Relaxed structures from a DFT study of BH3 adsorbed on Ru(10-15)

They can include metastable forms and reference structures, such as a clean host or a free molecule. Learned potentials proposed many of the starting structures, and made any amorphous part.

A slab (BH3Ru80), relaxed in rev-vdW-DF2 with the first 40 atoms held:
84
Lattice="12.5651 0 0 -1.1695 10.7792 0 0 0 22.5" pbc="T T F"
Ru 6.883 0.747 6
Ru 6.591 3.442 6
Ru 6.299 6.136 6
Ru 6.006 8.831 6
Ru 0.308 0.034 6.134
Ru 0.016 2.728 6.134
Ru -0.276 5.423 6.134
Ru -0.569 8.118 6.134
Ru 4.544 1.856 6.804
Ru 4.252 4.551 6.804
Ru 3.96 7.246 6.804
Ru 3.667 9.941 6.804
Ru 10.535 1.143 6.937
Ru 10.242 3.838 6.937
Ru 9.95 6.533 6.937
Ru 9.657 9.227 6.937
Ru 2.498 0.271 7.607
Ru 2.205 2.966 7.607
Ru 1.913 5.661 7.607
Ru 1.621 8.355 7.607
Ru 8.196 2.252 7.741
Ru 7.903 4.947 7.741
Ru 7.611 7.642 7.741
Ru 7.318 10.337 7.741
Ru 0.159 1.381 8.411
Ru -0.134 4.075 8.411
Ru -0.426 6.77 8.411
Ru -0.718 9.465 8.411
Ru 6.149 0.667 8.544
Ru 5.857 3.362 8.544
Ru 5.564 6.057 8.544
Ru 5.272 8.752 8.544
Ru 10.385 2.49 9.214
Ru 10.092 5.185 9.214
Ru 9.8 7.88 9.214
Ru 9.508 10.574 9.214
Ru 3.81 1.777 9.348
Ru 3.518 4.471 9.348
Ru 3.225 7.166 9.348
Ru 2.933 9.861 9.348
Ru 8.346 0.907 10.007
Ru 8.045 3.6 9.994
Ru 7.762 6.295 10.009
Ru 7.473 8.99 10.009
Ru 1.768 0.196 10.117
Ru 1.473 2.888 10.13
Ru 1.181 5.578 10.13
Ru 0.892 8.271 10.117
Ru 6.004 2.014 10.794
Ru 5.708 4.709 10.796
Ru 5.418 7.407 10.794
Ru 5.13 10.101 10.793
Ru 11.972 1.286 10.925
Ru 11.667 3.993 10.918
Ru 11.384 6.703 10.925
Ru 11.087 9.383 10.942
Ru 3.923 0.426 11.646
Ru 3.634 3.119 11.646
Ru 3.342 5.818 11.646
Ru 3.047 8.509 11.644
Ru 9.624 2.413 11.739
Ru 9.332 5.097 11.74
Ru 9.047 7.793 11.742
Ru 8.752 10.498 11.744
Ru 1.591 1.498 12.313
Ru 1 6.962 12.313
Ru 0.704 9.618 12.317
Ru 1.312 4.231 12.374
Ru 7.549 0.819 12.471
Ru 7.261 3.513 12.466
Ru 6.962 6.213 12.47
Ru 6.673 8.906 12.47
Ru 11.796 2.559 13.125
Ru 11.486 5.422 13.125
Ru 11.302 8.059 13.09
Ru 11.013 10.723 13.089
Ru 5.319 1.943 13.227
Ru 5.032 4.636 13.231
Ru 4.737 7.329 13.229
Ru 4.444 10.025 13.227
B 0.201 4.112 14.242
H 1.498 4.252 14.247
H -0.142 2.992 14.823
H -0.374 5.133 14.823

A slab (BH3Ru80), relaxed in rev-vdW-DF2 with the first 40 atoms held:
84
Lattice="12.5651 0 0 -1.1695 10.7792 0 0 0 22.5" pbc="T T F"
Ru 6.883 0.747 6
Ru 6.591 3.442 6
Ru 6.299 6.136 6
Ru 6.006 8.831 6
Ru 0.308 0.034 6.134
Ru 0.016 2.728 6.134
Ru -0.276 5.423 6.134
Ru -0.569 8.118 6.134
Ru 4.544 1.856 6.804
Ru 4.252 4.551 6.804
Ru 3.96 7.246 6.804
Ru 3.667 9.941 6.804
Ru 10.535 1.143 6.937
Ru 10.242 3.838 6.937
Ru 9.95 6.533 6.937
Ru 9.657 9.227 6.937
Ru 2.498 0.271 7.607
Ru 2.205 2.966 7.607
Ru 1.913 5.661 7.607
Ru 1.621 8.355 7.607
Ru 8.196 2.252 7.741
Ru 7.903 4.947 7.741
Ru 7.611 7.642 7.741
Ru 7.318 10.337 7.741
Ru 0.159 1.381 8.411
Ru -0.134 4.075 8.411
Ru -0.426 6.77 8.411
Ru -0.718 9.465 8.411
Ru 6.149 0.667 8.544
Ru 5.857 3.362 8.544
Ru 5.564 6.057 8.544
Ru 5.272 8.752 8.544
Ru 10.385 2.49 9.214
Ru 10.092 5.185 9.214
Ru 9.8 7.88 9.214
Ru 9.508 10.574 9.214
Ru 3.81 1.777 9.348
Ru 3.518 4.471 9.348
Ru 3.225 7.166 9.348
Ru 2.933 9.861 9.348
Ru 8.329 0.894 9.997
Ru 8.04 3.596 9.996
Ru 7.754 6.296 10.008
Ru 7.471 8.987 10.007
Ru 1.766 0.194 10.119
Ru 1.474 2.884 10.12
Ru 1.182 5.58 10.119
Ru 0.891 8.279 10.112
Ru 6.005 2.024 10.814
Ru 5.715 4.699 10.813
Ru 5.415 7.406 10.799
Ru 5.121 10.093 10.801
Ru 11.969 1.317 10.948
Ru 11.682 4.001 10.943
Ru 11.39 6.694 10.943
Ru 11.088 9.386 10.935
Ru 3.931 0.427 11.649
Ru 3.051 8.517 11.644
Ru 9.645 2.364 11.686
Ru 3.633 3.119 11.65
Ru 9.345 5.133 11.731
Ru 3.344 5.807 11.653
Ru 9.037 7.805 11.736
Ru 8.745 10.494 11.732
Ru 1.561 1.543 12.342
Ru 1.279 4.218 12.342
Ru 0.999 6.925 12.33
Ru 0.69 9.617 12.323
Ru 7.534 0.788 12.473
Ru 6.939 6.234 12.476
Ru 6.682 8.903 12.471
Ru 7.311 3.502 12.562
Ru 11.822 2.665 13.13
Ru 11.649 5.372 13.104
Ru 11.314 8.071 13.089
Ru 11.015 10.726 13.091
Ru 5.306 1.929 13.24
Ru 5.02 4.638 13.24
Ru 4.722 7.327 13.23
Ru 4.436 10.022 13.235
B 9.525 3.639 13.436
H 9.761 5.05 13.535
H 8.408 3.542 14.123
H 10.412 3.179 14.296

A slab (BH3Ru80), relaxed in rev-vdW-DF2 with the first 40 atoms held:
84
Lattice="12.5651 0 0 -1.1695 10.7792 0 0 0 22.5" pbc="T T F"
Ru 6.883 0.747 6
Ru 6.591 3.442 6
Ru 6.299 6.136 6
Ru 6.006 8.831 6
Ru 0.308 0.034 6.134
Ru 0.016 2.728 6.134
Ru -0.276 5.423 6.134
Ru -0.569 8.118 6.134
Ru 4.544 1.856 6.804
Ru 4.252 4.551 6.804
Ru 3.96 7.246 6.804
Ru 3.667 9.941 6.804
Ru 10.535 1.143 6.937
Ru 10.242 3.838 6.937
Ru 9.95 6.533 6.937
Ru 9.657 9.227 6.937
Ru 2.498 0.271 7.607
Ru 2.205 2.966 7.607
Ru 1.913 5.661 7.607
Ru 1.621 8.355 7.607
Ru 8.196 2.252 7.741
Ru 7.903 4.947 7.741
Ru 7.611 7.642 7.741
Ru 7.318 10.337 7.741
Ru 0.159 1.381 8.411
Ru -0.134 4.075 8.411
Ru -0.426 6.77 8.411
Ru -0.718 9.465 8.411
Ru 6.149 0.667 8.544
Ru 5.857 3.362 8.544
Ru 5.564 6.057 8.544
Ru 5.272 8.752 8.544
Ru 10.385 2.49 9.214
Ru 10.092 5.185 9.214
Ru 9.8 7.88 9.214
Ru 9.508 10.574 9.214
Ru 3.81 1.777 9.348
Ru 3.518 4.471 9.348
Ru 3.225 7.166 9.348
Ru 2.933 9.861 9.348
Ru 8.343 0.908 10.01
Ru 8.057 3.601 10.008
Ru 7.758 6.292 10.01
Ru 7.471 8.991 10.007
Ru 1.764 0.19 10.11
Ru 1.473 2.885 10.111
Ru 1.18 5.581 10.11
Ru 0.892 8.276 10.113
Ru 6.007 2.011 10.789
Ru 5.714 4.715 10.789
Ru 5.414 7.402 10.795
Ru 5.121 10.102 10.795
Ru 11.971 1.299 10.933
Ru 11.677 3.993 10.933
Ru 11.383 6.69 10.933
Ru 11.092 9.383 10.933
Ru 3.908 0.417 11.627
Ru 3.631 3.12 11.641
Ru 3.322 5.821 11.627
Ru 9.635 2.405 11.734
Ru 9.343 5.107 11.734
Ru 9.038 7.794 11.742
Ru 3.053 8.511 11.653
Ru 8.747 10.495 11.744
Ru 1.584 1.533 12.321
Ru 1.29 4.229 12.319
Ru 0.988 6.925 12.324
Ru 0.696 9.616 12.324
Ru 7.569 0.789 12.46
Ru 7.284 3.517 12.524
Ru 6.976 6.246 12.46
Ru 6.667 8.904 12.468
Ru 11.885 2.652 13.079
Ru 11.592 5.347 13.078
Ru 11.294 8.043 13.079
Ru 11.005 10.738 13.078
Ru 4.72 7.333 13.223
Ru 4.429 10.02 13.223
Ru 5.295 1.918 13.263
Ru 4.998 4.654 13.262
H 7.593 3.552 14.384
B 6.302 3.411 14.482
H 5.99 2.287 15.017
H 5.754 4.441 15.015

A slab (BH3Ru80), relaxed in rev-vdW-DF2 with the first 40 atoms held:
84
Lattice="12.5651 0 0 -1.1695 10.7792 0 0 0 22.5" pbc="T T F"
Ru 6.883 0.747 6
Ru 6.591 3.442 6
Ru 6.299 6.136 6
Ru 6.006 8.831 6
Ru 0.308 0.034 6.134
Ru 0.016 2.728 6.134
Ru -0.276 5.423 6.134
Ru -0.569 8.118 6.134
Ru 4.544 1.856 6.804
Ru 4.252 4.551 6.804
Ru 3.96 7.246 6.804
Ru 3.667 9.941 6.804
Ru 10.535 1.143 6.937
Ru 10.242 3.838 6.937
Ru 9.95 6.533 6.937
Ru 9.657 9.227 6.937
Ru 2.498 0.271 7.607
Ru 2.205 2.966 7.607
Ru 1.913 5.661 7.607
Ru 1.621 8.355 7.607
Ru 8.196 2.252 7.741
Ru 7.903 4.947 7.741
Ru 7.611 7.642 7.741
Ru 7.318 10.337 7.741
Ru 0.159 1.381 8.411
Ru -0.134 4.075 8.411
Ru -0.426 6.77 8.411
Ru -0.718 9.465 8.411
Ru 6.149 0.667 8.544
Ru 5.857 3.362 8.544
Ru 5.564 6.057 8.544
Ru 5.272 8.752 8.544
Ru 10.385 2.49 9.214
Ru 10.092 5.185 9.214
Ru 9.8 7.88 9.214
Ru 9.508 10.574 9.214
Ru 3.81 1.777 9.348
Ru 3.518 4.471 9.348
Ru 3.225 7.166 9.348
Ru 2.933 9.861 9.348
Ru 8.332 0.904 9.997
Ru 8.04 3.606 9.999
Ru 7.764 6.295 10.007
Ru 7.456 8.981 9.999
Ru 1.766 0.191 10.123
Ru 1.474 2.886 10.121
Ru 1.181 5.58 10.117
Ru 0.892 8.276 10.118
Ru 6.01 2.005 10.815
Ru 5.708 4.712 10.798
Ru 5.416 7.401 10.801
Ru 5.131 10.113 10.815
Ru 11.968 1.298 10.94
Ru 11.686 3.988 10.947
Ru 11.382 6.688 10.939
Ru 11.098 9.392 10.947
Ru 3.928 0.427 11.648
Ru 3.342 5.82 11.644
Ru 9.645 2.435 11.68
Ru 3.634 3.112 11.659
Ru 9.334 5.101 11.733
Ru 9.04 7.798 11.732
Ru 3.058 8.515 11.653
Ru 8.773 10.47 11.681
Ru 1.551 1.533 12.35
Ru 1.288 4.229 12.336
Ru 0.981 6.923 12.328
Ru 0.7 9.613 12.338
Ru 7.241 3.537 12.472
Ru 6.976 6.211 12.471
Ru 6.661 8.881 12.473
Ru 7.643 0.831 12.559
Ru 11.851 2.643 13.121
Ru 11.602 5.366 13.095
Ru 11.31 8.026 13.094
Ru 10.971 10.74 13.122
Ru 5.322 1.945 13.239
Ru 5.019 4.634 13.229
Ru 4.732 7.331 13.235
Ru 4.445 10.022 13.239
B 9.991 1.082 13.509
H 8.838 0.957 14.113
H 10.432 2.191 14.149
H 10.667 0.109 14.163

A slab (BH3Ru80), relaxed in rev-vdW-DF2 with the first 40 atoms held:
84
Lattice="12.5651 0 0 -1.1695 10.7792 0 0 0 22.5" pbc="T T F"
Ru 6.883 0.747 6
Ru 6.591 3.442 6
Ru 6.299 6.136 6
Ru 6.006 8.831 6
Ru 0.308 0.034 6.134
Ru 0.016 2.728 6.134
Ru -0.276 5.423 6.134
Ru -0.569 8.118 6.134
Ru 4.544 1.856 6.804
Ru 4.252 4.551 6.804
Ru 3.96 7.246 6.804
Ru 3.667 9.941 6.804
Ru 10.535 1.143 6.937
Ru 10.242 3.838 6.937
Ru 9.95 6.533 6.937
Ru 9.657 9.227 6.937
Ru 2.498 0.271 7.607
Ru 2.205 2.966 7.607
Ru 1.913 5.661 7.607
Ru 1.621 8.355 7.607
Ru 8.196 2.252 7.741
Ru 7.903 4.947 7.741
Ru 7.611 7.642 7.741
Ru 7.318 10.337 7.741
Ru 0.159 1.381 8.411
Ru -0.134 4.075 8.411
Ru -0.426 6.77 8.411
Ru -0.718 9.465 8.411
Ru 6.149 0.667 8.544
Ru 5.857 3.362 8.544
Ru 5.564 6.057 8.544
Ru 5.272 8.752 8.544
Ru 10.385 2.49 9.214
Ru 10.092 5.185 9.214
Ru 9.8 7.88 9.214
Ru 9.508 10.574 9.214
Ru 3.81 1.777 9.348
Ru 3.518 4.471 9.348
Ru 3.225 7.166 9.348
Ru 2.933 9.861 9.348
Ru 8.349 0.906 10.008
Ru 8.056 3.598 10.014
Ru 7.76 6.295 10.021
Ru 7.471 8.993 10.014
Ru 1.769 0.191 10.113
Ru 1.473 2.884 10.111
Ru 1.177 5.581 10.109
Ru 0.887 8.277 10.11
Ru 6.002 2.021 10.793
Ru 5.711 4.71 10.788
Ru 5.419 7.406 10.789
Ru 5.125 10.094 10.793
Ru 11.971 1.3 10.934
Ru 11.679 3.992 10.934
Ru 11.385 6.689 10.934
Ru 11.094 9.384 10.933
Ru 3.329 5.815 11.603
Ru 3.931 0.427 11.664
Ru 9.629 2.408 11.742
Ru 3.628 3.12 11.65
Ru 9.333 5.104 11.743
Ru 9.039 7.796 11.745
Ru 3.043 8.51 11.65
Ru 8.752 10.492 11.742
Ru 1.579 1.533 12.325
Ru 1.288 4.23 12.319
Ru 0.993 6.921 12.319
Ru 0.699 9.618 12.325
Ru 7.554 0.821 12.466
Ru 7.275 3.512 12.47
Ru 7 6.213 12.456
Ru 6.689 8.911 12.47
Ru 11.886 2.653 13.079
Ru 11.593 5.347 13.079
Ru 11.298 8.043 13.078
Ru 11.008 10.738 13.078
Ru 5.327 1.934 13.227
Ru 4.447 10.034 13.226
Ru 4.989 4.578 13.271
Ru 4.686 7.379 13.271
B 4.626 5.955 14.861
H 5.271 7.128 14.949
H 5.504 4.945 14.951
H 3.789 5.867 15.725
